Relaxed structures from a DFT study of Ti on Ta's site at the coherent twin boundary on (112) in Ta (Im-3m)

They can include metastable forms and reference structures, such as a clean host or a free molecule. Learned potentials proposed many of the starting structures, and made any amorphous part.

A guest at one site (Ta155Ti), relaxed in r2SCAN with the slip held:
156
Lattice="0 -9.348 0 8.5867 4.674 0 0 0 35.1495" pbc="T T T"
Ta 0.495 -7.011 0.657
Ta 3.358 -7.011 0.657
Ta 0.497 -2.337 0.657
Ta 3.359 -2.337 0.657
Ta 6.219 -2.337 0.658
Ta 6.221 2.337 0.658
Ta 2.409 -4.675 2.007
Ta 5.271 -4.675 2.009
Ta 8.134 -4.674 2.008
Ta 2.409 0.001 2.007
Ta 5.271 0.001 2.009
Ta 8.134 0 2.008
Ta 1.45 -7.011 3.357
Ta 1.453 -2.337 3.358
Ta 4.316 -2.337 3.359
Ta 7.176 -2.337 3.357
Ta 4.316 2.337 3.355
Ta 7.177 2.337 3.357
Ta 0.491 -4.673 4.706
Ta 3.353 -4.675 4.709
Ta 6.216 -4.675 4.708
Ta 0.491 -0.001 4.706
Ta 3.353 0.001 4.709
Ta 6.216 0.001 4.708
Ta 2.386 -7.011 6.074
Ta 2.392 -2.337 6.055
Ta 5.251 -2.337 6.063
Ta 8.109 -2.337 6.065
Ta 5.247 2.337 6.063
Ta 8.112 2.337 6.058
Ta 1.44 -4.677 7.362
Ta 4.298 -4.676 7.371
Ta 7.164 -4.674 7.371
Ta 1.44 0.003 7.362
Ta 4.298 0.002 7.371
Ta 7.164 0 7.371
Ti 0.589 -7.011 8.757
Ta 3.439 -7.011 8.779
Ta 0.585 -2.337 8.763
Ta 3.442 -2.337 8.765
Ta 6.312 -2.337 8.768
Ta 6.31 2.337 8.769
Ta 2.021 -4.685 10.102
Ta 4.882 -4.673 10.12
Ta 7.74 -4.662 10.113
Ta 2.021 0.011 10.102
Ta 4.882 -0.001 10.12
Ta 7.74 -0.012 10.113
Ta 0.016 -7.011 11.499
Ta 2.883 -7.011 11.528
Ta 0.012 -2.337 11.514
Ta 2.87 -2.337 11.515
Ta 5.737 -2.337 11.513
Ta 5.738 2.337 11.519
Ta 0.961 -4.68 12.818
Ta 3.824 -4.671 12.828
Ta 6.688 -4.67 12.823
Ta 0.961 0.006 12.818
Ta 3.824 -0.003 12.828
Ta 6.688 -0.004 12.823
Ta 1.926 -7.011 14.181
Ta 1.924 -2.337 14.173
Ta 4.787 -2.337 14.177
Ta 7.651 -2.337 14.177
Ta 4.791 2.337 14.181
Ta 7.652 2.337 14.177
Ta 0.023 -4.675 15.524
Ta 2.885 -4.673 15.528
Ta 5.747 -4.672 15.529
Ta 0.023 0.001 15.524
Ta 2.885 -0.001 15.528
Ta 5.747 -0.002 15.529
Ta 0.978 -7.011 16.877
Ta 3.84 -7.011 16.877
Ta 0.975 -2.337 16.875
Ta 3.838 -2.337 16.877
Ta 6.701 -2.337 16.877
Ta 6.701 2.337 16.875
Ta 1.925 -4.673 18.227
Ta 4.787 -4.673 18.229
Ta 7.649 -4.674 18.227
Ta 1.925 -0.001 18.227
Ta 4.787 -0.001 18.229
Ta 7.649 0 18.227
Ta 0.012 -7.011 19.578
Ta 2.874 -7.011 19.577
Ta 0.011 -2.337 19.577
Ta 2.874 -2.337 19.578
Ta 5.737 -2.337 19.579
Ta 5.736 2.337 19.578
Ta 0.967 -4.674 20.927
Ta 3.829 -4.674 20.928
Ta 6.691 -4.674 20.927
Ta 0.967 0 20.927
Ta 3.829 0 20.928
Ta 6.691 0 20.927
Ta 1.925 -7.011 22.277
Ta 1.926 -2.337 22.278
Ta 4.788 -2.337 22.278
Ta 7.65 -2.337 22.278
Ta 4.787 2.337 22.278
Ta 7.65 2.337 22.278
Ta 0.029 -4.674 23.632
Ta 2.891 -4.674 23.632
Ta 5.754 -4.674 23.632
Ta 0.029 0 23.632
Ta 2.891 0 23.632
Ta 5.754 0 23.632
Ta 0.981 -7.011 24.939
Ta 3.843 -7.011 24.939
Ta 0.981 -2.337 24.939
Ta 3.843 -2.337 24.939
Ta 6.705 -2.337 24.94
Ta 6.705 2.337 24.939
Ta 1.836 -4.674 26.343
Ta 4.699 -4.674 26.343
Ta 7.561 -4.674 26.343
Ta 1.836 0 26.343
Ta 4.699 0 26.343
Ta 7.561 0 26.343
Ta 0.406 -7.011 27.691
Ta 3.269 -7.011 27.691
Ta 0.407 -2.337 27.691
Ta 3.269 -2.337 27.691
Ta 6.131 -2.337 27.691
Ta 6.131 2.337 27.692
Ta 2.414 -4.674 29.094
Ta 5.277 -4.674 29.095
Ta 8.139 -4.674 29.094
Ta 2.414 0 29.094
Ta 5.277 0 29.095
Ta 8.139 0 29.094
Ta 1.464 -7.011 30.401
Ta 1.464 -2.337 30.402
Ta 4.326 -2.337 30.402
Ta 7.188 -2.337 30.402
Ta 4.326 2.337 30.402
Ta 7.188 2.337 30.402
Ta 0.498 -4.674 31.756
Ta 3.361 -4.674 31.756
Ta 6.223 -4.674 31.756
Ta 0.498 0 31.756
Ta 3.361 0 31.756
Ta 6.223 0 31.756
Ta 2.402 -7.011 33.106
Ta 2.401 -2.337 33.107
Ta 5.264 -2.337 33.107
Ta 8.126 -2.337 33.106
Ta 5.264 2.337 33.107
Ta 8.126 2.337 33.107
Ta 1.446 -4.674 34.456
Ta 4.308 -4.674 34.456
Ta 7.171 -4.674 34.455
Ta 1.446 0.001 34.456
Ta 4.308 0 34.456
Ta 7.171 0 34.455

A guest at one site (Ta155Ti), relaxed in r2SCAN with the slip held:
156
Lattice="0 -9.348 0 8.5867 4.674 0 0 0 35.1495" pbc="T T T"
Ta 0.493 -7.01 0.657
Ta 3.355 -7.011 0.656
Ta 0.493 -2.338 0.657
Ta 3.355 -2.337 0.656
Ta 6.217 -2.335 0.659
Ta 6.217 2.335 0.659
Ta 2.406 -4.674 2.006
Ta 5.268 -4.674 2.005
Ta 8.131 -4.674 2.005
Ta 2.409 0 2.014
Ta 5.274 0 2.007
Ta 8.13 0 2.011
Ta 1.452 -7.008 3.355
Ta 1.452 -2.34 3.355
Ta 4.313 -2.338 3.357
Ta 7.179 -2.337 3.362
Ta 4.313 2.338 3.357
Ta 7.179 2.337 3.362
Ta 0.497 -4.674 4.711
Ta 3.36 -4.674 4.702
Ta 6.219 -4.674 4.705
Ta 0.492 0 4.689
Ta 3.347 0 4.725
Ta 6.216 0 4.708
Ta 2.397 -7.003 6.055
Ta 8.132 -2.352 6.071
Ta 2.397 -2.345 6.055
Ta 5.261 -2.343 6.059
Ta 5.261 2.343 6.059
Ta 8.132 2.352 6.071
Ti 1.457 0 7.335
Ta 1.444 -4.674 7.369
Ta 4.306 -4.674 7.366
Ta 7.163 -4.674 7.369
Ta 4.323 0 7.353
Ta 7.173 0 7.365
Ta 0.592 -7.013 8.774
Ta 3.444 -7.017 8.761
Ta 0.592 -2.335 8.774
Ta 3.444 -2.331 8.761
Ta 6.31 -2.34 8.765
Ta 6.31 2.34 8.765
Ta 2.015 -4.674 10.114
Ta 4.875 -4.674 10.118
Ta 7.728 -4.674 10.127
Ta 1.992 0 10.11
Ta 4.863 0 10.104
Ta 7.736 0 10.111
Ta 0.005 -7.009 11.513
Ta 2.863 -7.02 11.512
Ta 0.005 -2.339 11.513
Ta 2.863 -2.328 11.512
Ta 5.727 -2.335 11.517
Ta 5.727 2.335 11.517
Ta 0.959 -4.674 12.823
Ta 3.818 -4.674 12.824
Ta 6.676 -4.674 12.829
Ta 0.956 0 12.819
Ta 3.821 0 12.821
Ta 6.683 0 12.822
Ta 1.925 -7.012 14.176
Ta 1.925 -2.336 14.176
Ta 4.786 -2.336 14.178
Ta 7.648 -2.336 14.178
Ta 4.786 2.336 14.178
Ta 7.648 2.336 14.178
Ta 0.022 -4.674 15.527
Ta 2.884 -4.674 15.527
Ta 5.746 -4.674 15.528
Ta 0.022 0 15.527
Ta 2.886 0 15.527
Ta 5.746 0 15.527
Ta 0.979 -7.011 16.877
Ta 3.841 -7.011 16.878
Ta 0.979 -2.337 16.877
Ta 3.841 -2.337 16.878
Ta 6.703 -2.337 16.878
Ta 6.703 2.337 16.878
Ta 1.929 -4.674 18.228
Ta 4.791 -4.674 18.228
Ta 7.653 -4.674 18.229
Ta 1.928 0 18.227
Ta 4.791 0 18.228
Ta 7.653 0 18.228
Ta 0.017 -7.011 19.578
Ta 2.879 -7.011 19.578
Ta 0.017 -2.337 19.578
Ta 2.879 -2.337 19.578
Ta 5.741 -2.337 19.579
Ta 5.741 2.337 19.579
Ta 0.972 -4.674 20.928
Ta 3.834 -4.674 20.928
Ta 6.696 -4.674 20.927
Ta 0.972 0 20.928
Ta 3.835 0 20.928
Ta 6.696 0 20.928
Ta 1.931 -7.011 22.278
Ta 1.931 -2.337 22.278
Ta 4.793 -2.337 22.278
Ta 7.655 -2.337 22.278
Ta 4.793 2.337 22.278
Ta 7.655 2.337 22.278
Ta 0.034 -4.674 23.633
Ta 2.896 -4.674 23.633
Ta 5.759 -4.674 23.632
Ta 0.034 0 23.633
Ta 2.896 0 23.632
Ta 5.759 0 23.633
Ta 0.985 -7.011 24.94
Ta 3.847 -7.011 24.94
Ta 0.985 -2.337 24.94
Ta 3.847 -2.337 24.94
Ta 6.709 -2.337 24.94
Ta 6.709 2.337 24.94
Ta 1.839 -4.674 26.343
Ta 4.701 -4.674 26.343
Ta 7.563 -4.674 26.343
Ta 1.838 0 26.343
Ta 4.701 0 26.343
Ta 7.563 0 26.343
Ta 0.405 -7.011 27.692
Ta 3.267 -7.011 27.691
Ta 0.405 -2.337 27.692
Ta 3.267 -2.337 27.691
Ta 6.129 -2.337 27.692
Ta 6.129 2.337 27.692
Ta 2.411 -4.674 29.095
Ta 5.274 -4.674 29.096
Ta 8.136 -4.674 29.096
Ta 2.412 0 29.094
Ta 5.274 0 29.095
Ta 8.136 0 29.095
Ta 1.46 -7.011 30.402
Ta 1.46 -2.337 30.402
Ta 4.322 -2.337 30.403
Ta 7.184 -2.337 30.402
Ta 4.322 2.337 30.403
Ta 7.184 2.337 30.402
Ta 0.493 -4.674 31.757
Ta 3.355 -4.674 31.756
Ta 6.218 -4.674 31.756
Ta 0.493 0 31.757
Ta 3.355 0 31.757
Ta 6.217 0 31.756
Ta 2.397 -7.011 33.107
Ta 2.397 -2.337 33.107
Ta 5.259 -2.336 33.108
Ta 8.122 -2.337 33.107
Ta 5.259 2.336 33.108
Ta 8.122 2.337 33.107
Ta 1.441 -4.674 34.455
Ta 4.304 -4.674 34.455
Ta 7.165 -4.674 34.459
Ta 1.442 0 34.457
Ta 4.304 0 34.459
Ta 7.165 0 34.456

A guest at one site (Ta155Ti), relaxed in r2SCAN with the slip held:
156
Lattice="0 -9.348 0 8.5867 4.674 0 0 0 35.1495" pbc="T T T"
Ta 0.495 -7.011 0.655
Ta 3.356 -7.011 0.659
Ta 0.495 -2.337 0.659
Ta 3.357 -2.337 0.658
Ta 6.218 -2.337 0.659
Ta 6.221 2.337 0.654
Ta 2.406 -4.673 2.007
Ta 5.269 -4.675 2.01
Ta 8.134 -4.673 2.009
Ta 2.406 -0.001 2.007
Ta 5.269 0.001 2.01
Ta 8.134 -0.001 2.009
Ta 1.453 -7.011 3.353
Ta 1.451 -2.337 3.36
Ta 4.317 -2.337 3.352
Ta 7.179 -2.337 3.358
Ta 4.306 2.337 3.366
Ta 7.169 2.337 3.353
Ta 0.499 -4.685 4.71
Ta 3.357 -4.669 4.701
Ta 6.22 -4.674 4.707
Ta 0.499 0.011 4.71
Ta 3.357 -0.005 4.701
Ta 6.22 0 4.707
Ti 2.396 -7.011 6.073
Ta 2.39 -2.337 6.056
Ta 5.246 -2.337 6.058
Ta 8.113 -2.337 6.064
Ta 5.255 2.337 6.058
Ta 8.12 2.337 6.056
Ta 1.435 -4.669 7.362
Ta 4.287 -4.693 7.358
Ta 7.161 -4.674 7.363
Ta 1.435 -0.005 7.362
Ta 4.287 0.019 7.358
Ta 7.161 0 7.363
Ta 0.594 -7.011 8.752
Ta 3.46 -7.011 8.778
Ta 0.586 -2.337 8.77
Ta 3.454 -2.337 8.76
Ta 6.317 -2.337 8.768
Ta 6.312 2.337 8.767
Ta 2.015 -4.671 10.111
Ta 4.879 -4.673 10.113
Ta 7.741 -4.674 10.113
Ta 2.015 -0.003 10.111
Ta 4.879 -0.001 10.113
Ta 7.741 0 10.113
Ta 0.011 -7.011 11.514
Ta 2.872 -7.011 11.517
Ta 0.007 -2.337 11.519
Ta 2.87 -2.337 11.512
Ta 5.736 -2.337 11.515
Ta 5.731 2.337 11.518
Ta 0.959 -4.674 12.822
Ta 3.823 -4.674 12.823
Ta 6.685 -4.673 12.824
Ta 0.959 0 12.822
Ta 3.823 0 12.823
Ta 6.685 -0.001 12.824
Ta 1.925 -7.011 14.177
Ta 1.927 -2.337 14.177
Ta 4.789 -2.337 14.177
Ta 7.651 -2.337 14.178
Ta 4.787 2.337 14.179
Ta 7.649 2.337 14.178
Ta 0.022 -4.674 15.528
Ta 2.884 -4.674 15.528
Ta 5.747 -4.674 15.529
Ta 0.022 0 15.528
Ta 2.884 0 15.528
Ta 5.747 0 15.529
Ta 0.977 -7.011 16.877
Ta 3.839 -7.011 16.877
Ta 0.977 -2.337 16.878
Ta 3.839 -2.337 16.877
Ta 6.702 -2.337 16.878
Ta 6.701 2.337 16.878
Ta 1.926 -4.674 18.228
Ta 4.788 -4.674 18.228
Ta 7.651 -4.674 18.228
Ta 1.926 0 18.228
Ta 4.788 0 18.228
Ta 7.651 0 18.228
Ta 0.013 -7.011 19.579
Ta 2.875 -7.011 19.578
Ta 0.013 -2.337 19.579
Ta 2.875 -2.337 19.579
Ta 5.738 -2.337 19.579
Ta 5.738 2.337 19.579
Ta 0.969 -4.674 20.928
Ta 3.831 -4.674 20.928
Ta 6.693 -4.674 20.928
Ta 0.969 0 20.928
Ta 3.831 0 20.928
Ta 6.693 0 20.928
Ta 1.927 -7.011 22.278
Ta 1.927 -2.337 22.278
Ta 4.789 -2.337 22.278
Ta 7.652 -2.337 22.278
Ta 4.79 2.337 22.278
Ta 7.652 2.337 22.278
Ta 0.031 -4.674 23.633
Ta 2.893 -4.674 23.633
Ta 5.755 -4.674 23.633
Ta 0.031 0 23.633
Ta 2.893 0 23.633
Ta 5.755 0 23.633
Ta 0.982 -7.011 24.94
Ta 3.844 -7.011 24.94
Ta 0.982 -2.337 24.94
Ta 3.844 -2.337 24.94
Ta 6.706 -2.337 24.94
Ta 6.707 2.337 24.94
Ta 1.837 -4.674 26.343
Ta 4.7 -4.674 26.343
Ta 7.562 -4.674 26.343
Ta 1.837 0 26.343
Ta 4.7 0 26.343
Ta 7.562 0 26.343
Ta 0.406 -7.011 27.692
Ta 3.269 -7.011 27.691
Ta 0.407 -2.337 27.692
Ta 3.269 -2.337 27.692
Ta 6.131 -2.337 27.692
Ta 6.132 2.337 27.692
Ta 2.414 -4.674 29.095
Ta 5.276 -4.674 29.095
Ta 8.138 -4.674 29.095
Ta 2.414 0 29.095
Ta 5.276 0 29.095
Ta 8.138 0 29.095
Ta 1.463 -7.011 30.402
Ta 1.463 -2.337 30.402
Ta 4.325 -2.337 30.402
Ta 7.187 -2.337 30.402
Ta 4.325 2.337 30.402
Ta 7.187 2.337 30.402
Ta 0.497 -4.674 31.756
Ta 3.359 -4.674 31.756
Ta 6.221 -4.674 31.756
Ta 0.497 0 31.756
Ta 3.359 0 31.756
Ta 6.221 0 31.756
Ta 2.401 -7.011 33.108
Ta 2.401 -2.337 33.106
Ta 5.263 -2.337 33.106
Ta 8.124 -2.337 33.109
Ta 5.262 2.337 33.108
Ta 8.124 2.337 33.108
Ta 1.444 -4.673 34.457
Ta 4.306 -4.674 34.456
Ta 7.169 -4.674 34.458
Ta 1.444 -0.001 34.457
Ta 4.306 0 34.456
Ta 7.169 0 34.458

A guest at one site (Ta155Ti), relaxed in r2SCAN with the slip held:
156
Lattice="0 -9.348 0 8.5867 4.674 0 0 0 35.1495" pbc="T T T"
Ta 0.503 -7.023 0.661
Ta 3.361 -7.006 0.653
Ta 0.503 -2.325 0.661
Ta 3.361 -2.342 0.653
Ta 6.224 -2.338 0.657
Ta 6.224 2.338 0.657
Ta 2.409 -4.674 2.004
Ta 5.267 -4.674 2.006
Ta 8.127 -4.674 2.006
Ti 2.415 0 2.009
Ta 5.28 0 2.002
Ta 8.138 0 2.005
Ta 4.305 -2.323 3.347
Ta 4.305 2.323 3.347
Ta 1.449 -7.005 3.355
Ta 1.449 -2.343 3.355
Ta 7.174 -2.337 3.352
Ta 7.174 2.337 3.352
Ta 0.493 -4.674 4.705
Ta 3.357 -4.674 4.698
Ta 6.223 -4.674 4.705
Ta 0.501 0 4.69
Ta 3.356 0 4.711
Ta 6.217 0 4.7
Ta 2.391 -7.01 6.055
Ta 2.391 -2.338 6.055
Ta 5.252 -2.337 6.054
Ta 8.116 -2.337 6.054
Ta 5.252 2.337 6.054
Ta 8.116 2.337 6.054
Ta 1.439 -4.674 7.363
Ta 4.301 -4.674 7.361
Ta 7.159 -4.674 7.364
Ta 1.438 0 7.36
Ta 4.3 0 7.363
Ta 7.163 0 7.362
Ta 0.583 -7.011 8.766
Ta 3.445 -7.011 8.765
Ta 0.583 -2.337 8.766
Ta 3.445 -2.337 8.765
Ta 6.308 -2.338 8.764
Ta 6.308 2.338 8.764
Ta 2.014 -4.674 10.114
Ta 4.876 -4.674 10.113
Ta 7.739 -4.674 10.113
Ta 2.014 0 10.113
Ta 4.877 0 10.113
Ta 7.739 0 10.114
Ta 0.007 -7.011 11.517
Ta 2.87 -7.011 11.517
Ta 0.007 -2.337 11.517
Ta 2.87 -2.337 11.517
Ta 5.732 -2.337 11.517
Ta 5.732 2.337 11.517
Ta 0.959 -4.674 12.824
Ta 3.822 -4.674 12.824
Ta 6.683 -4.674 12.825
Ta 0.959 0 12.824
Ta 3.821 0 12.824
Ta 6.683 0 12.824
Ta 1.925 -7.011 14.179
Ta 1.925 -2.337 14.179
Ta 4.787 -2.337 14.179
Ta 7.65 -2.337 14.178
Ta 4.787 2.337 14.179
Ta 7.65 2.337 14.178
Ta 0.022 -4.674 15.529
Ta 2.884 -4.674 15.529
Ta 5.746 -4.674 15.529
Ta 0.022 0 15.529
Ta 2.884 0 15.529
Ta 5.746 0 15.529
Ta 0.977 -7.011 16.878
Ta 3.84 -7.011 16.878
Ta 0.977 -2.337 16.878
Ta 3.84 -2.337 16.878
Ta 6.702 -2.337 16.878
Ta 6.702 2.337 16.878
Ta 1.927 -4.674 18.229
Ta 4.789 -4.674 18.229
Ta 7.651 -4.674 18.229
Ta 1.927 0 18.229
Ta 4.789 0 18.229
Ta 7.651 0 18.229
Ta 0.014 -7.011 19.58
Ta 2.876 -7.011 19.58
Ta 0.014 -2.337 19.58
Ta 2.876 -2.337 19.58
Ta 5.738 -2.337 19.58
Ta 5.738 2.337 19.58
Ta 0.969 -4.674 20.929
Ta 3.832 -4.674 20.929
Ta 6.694 -4.674 20.929
Ta 0.969 0 20.929
Ta 3.832 0 20.929
Ta 6.694 0 20.929
Ta 1.928 -7.011 22.279
Ta 1.928 -2.337 22.279
Ta 4.79 -2.337 22.279
Ta 7.653 -2.337 22.279
Ta 4.79 2.337 22.279
Ta 7.653 2.337 22.279
Ta 0.032 -4.674 23.634
Ta 2.894 -4.674 23.634
Ta 5.756 -4.674 23.634
Ta 0.031 0 23.634
Ta 2.894 0 23.634
Ta 5.756 0 23.634
Ta 0.983 -7.011 24.941
Ta 3.845 -7.011 24.941
Ta 0.983 -2.337 24.941
Ta 3.845 -2.337 24.941
Ta 6.707 -2.337 24.941
Ta 6.707 2.337 24.941
Ta 1.838 -4.674 26.344
Ta 4.7 -4.674 26.344
Ta 7.563 -4.674 26.345
Ta 1.839 0 26.344
Ta 4.7 0 26.344
Ta 7.562 0 26.344
Ta 0.407 -7.011 27.693
Ta 3.27 -7.011 27.693
Ta 0.407 -2.337 27.693
Ta 3.27 -2.337 27.693
Ta 6.132 -2.337 27.693
Ta 6.132 2.337 27.693
Ta 2.414 -4.674 29.095
Ta 5.277 -4.674 29.095
Ta 8.138 -4.674 29.098
Ta 2.414 0 29.096
Ta 5.276 0 29.097
Ta 8.139 0 29.096
Ta 1.463 -7.01 30.404
Ta 1.463 -2.338 30.404
Ta 4.325 -2.336 30.403
Ta 7.188 -2.336 30.404
Ta 4.325 2.336 30.403
Ta 7.188 2.336 30.404
Ta 0.497 -4.674 31.759
Ta 3.358 -4.674 31.758
Ta 6.22 -4.674 31.758
Ta 0.496 0 31.755
Ta 3.358 0 31.76
Ta 6.224 0 31.754
Ta 2.4 -7.01 33.108
Ta 2.4 -2.338 33.108
Ta 5.262 -2.337 33.11
Ta 8.127 -2.337 33.109
Ta 5.262 2.337 33.11
Ta 8.127 2.337 33.109
Ta 1.444 0 34.45
Ta 1.444 -4.674 34.46
Ta 4.309 -4.674 34.454
Ta 7.17 -4.674 34.457
Ta 4.299 0 34.468
Ta 7.162 0 34.453

A guest at one site (Ta155Ti), relaxed in r2SCAN with the slip held:
156
Lattice="0 -9.348 0 8.5867 4.674 0 0 0 35.1495" pbc="T T T"
Ti 0.495 -7.011 0.655
Ta 3.365 -7.011 0.655
Ta 0.495 -2.337 0.655
Ta 3.353 -2.337 0.655
Ta 6.212 -2.337 0.654
Ta 6.225 2.337 0.654
Ta 2.4 -4.687 1.997
Ta 5.268 -4.675 2.003
Ta 8.131 -4.679 2.007
Ta 2.4 0.013 1.997
Ta 5.268 0.001 2.003
Ta 8.131 0.005 2.007
Ta 1.454 -2.337 3.348
Ta 7.186 -2.337 3.337
Ta 1.454 -7.011 3.359
Ta 4.321 -2.337 3.353
Ta 4.315 2.337 3.351
Ta 7.176 2.337 3.355
Ta 0.495 -4.673 4.702
Ta 3.356 -4.674 4.699
Ta 6.221 -4.673 4.699
Ta 0.495 -0.001 4.702
Ta 3.356 0 4.699
Ta 6.221 -0.001 4.699
Ta 2.392 -7.011 6.057
Ta 2.391 -2.337 6.054
Ta 5.25 -2.337 6.057
Ta 8.115 -2.337 6.053
Ta 5.254 2.337 6.054
Ta 8.117 2.337 6.056
Ta 1.439 -4.673 7.362
Ta 4.302 -4.674 7.361
Ta 7.164 -4.673 7.362
Ta 1.439 -0.001 7.362
Ta 4.302 0 7.361
Ta 7.164 -0.001 7.362
Ta 0.585 -7.011 8.765
Ta 3.448 -7.011 8.765
Ta 0.584 -2.337 8.767
Ta 3.447 -2.337 8.765
Ta 6.309 -2.337 8.765
Ta 6.308 2.337 8.766
Ta 2.015 -4.674 10.114
Ta 4.878 -4.673 10.114
Ta 7.74 -4.674 10.114
Ta 2.015 0 10.114
Ta 4.878 -0.001 10.114
Ta 7.74 0 10.114
Ta 0.009 -7.011 11.517
Ta 2.87 -7.011 11.518
Ta 0.008 -2.337 11.518
Ta 2.87 -2.337 11.517
Ta 5.733 -2.337 11.518
Ta 5.733 2.337 11.518
Ta 0.96 -4.674 12.825
Ta 3.822 -4.674 12.825
Ta 6.684 -4.674 12.825
Ta 0.96 0 12.825
Ta 3.822 0 12.825
Ta 6.684 0 12.825
Ta 1.925 -7.011 14.179
Ta 1.925 -2.337 14.179
Ta 4.788 -2.337 14.179
Ta 7.65 -2.337 14.179
Ta 4.788 2.337 14.179
Ta 7.65 2.337 14.179
Ta 0.022 -4.674 15.529
Ta 2.884 -4.674 15.53
Ta 5.746 -4.674 15.529
Ta 0.022 0 15.529
Ta 2.884 0 15.53
Ta 5.746 0 15.529
Ta 0.977 -7.011 16.879
Ta 3.84 -7.011 16.879
Ta 0.977 -2.337 16.879
Ta 3.84 -2.337 16.879
Ta 6.702 -2.337 16.879
Ta 6.702 2.337 16.879
Ta 1.926 -4.674 18.229
Ta 4.789 -4.674 18.229
Ta 7.651 -4.674 18.229
Ta 1.926 0 18.229
Ta 4.789 0 18.229
Ta 7.651 0 18.229
Ta 0.013 -7.011 19.58
Ta 2.876 -7.011 19.58
Ta 0.013 -2.337 19.58
Ta 2.876 -2.337 19.58
Ta 5.738 -2.337 19.58
Ta 5.738 2.337 19.58
Ta 0.969 -4.674 20.93
Ta 3.831 -4.674 20.929
Ta 6.693 -4.674 20.929
Ta 0.969 0 20.93
Ta 3.831 0 20.929
Ta 6.693 0 20.929
Ta 1.928 -7.011 22.28
Ta 1.928 -2.337 22.28
Ta 4.79 -2.337 22.28
Ta 7.652 -2.337 22.28
Ta 4.79 2.337 22.28
Ta 7.652 2.337 22.28
Ta 0.031 -4.674 23.634
Ta 2.893 -4.674 23.634
Ta 5.755 -4.674 23.634
Ta 0.031 0 23.634
Ta 2.893 0 23.634
Ta 5.755 0 23.634
Ta 0.982 -7.011 24.942
Ta 3.844 -7.011 24.941
Ta 0.983 -2.337 24.941
Ta 3.845 -2.337 24.941
Ta 6.707 -2.337 24.941
Ta 6.707 2.337 24.941
Ta 1.837 -4.674 26.345
Ta 4.699 -4.675 26.345
Ta 7.562 -4.674 26.344
Ta 1.837 0 26.345
Ta 4.699 0.001 26.345
Ta 7.562 0 26.344
Ta 0.406 -7.011 27.694
Ta 3.268 -7.011 27.694
Ta 0.407 -2.337 27.692
Ta 3.269 -2.337 27.693
Ta 6.13 -2.337 27.694
Ta 6.131 2.337 27.694
Ta 2.414 -4.675 29.096
Ta 5.276 -4.674 29.098
Ta 8.138 -4.675 29.097
Ta 2.414 0.001 29.096
Ta 5.276 0 29.098
Ta 8.138 0.001 29.097
Ta 1.462 -7.011 30.406
Ta 1.461 -2.337 30.403
Ta 4.323 -2.337 30.405
Ta 7.185 -2.337 30.402
Ta 4.327 2.337 30.402
Ta 7.187 2.337 30.405
Ta 0.495 -4.673 31.757
Ta 3.357 -4.674 31.76
Ta 6.222 -4.674 31.759
Ta 0.495 -0.001 31.757
Ta 3.357 0.001 31.76
Ta 6.222 0 31.759
Ta 2.392 -7.011 33.121
Ta 2.401 -2.337 33.104
Ta 5.262 -2.337 33.108
Ta 8.123 -2.337 33.1
Ta 5.257 2.337 33.105
Ta 8.124 2.337 33.111
Ta 1.447 -4.669 34.452
Ta 4.31 -4.673 34.456
Ta 7.177 -4.661 34.461
Ta 1.447 -0.005 34.452
Ta 4.31 -0.001 34.456
Ta 7.177 -0.013 34.461
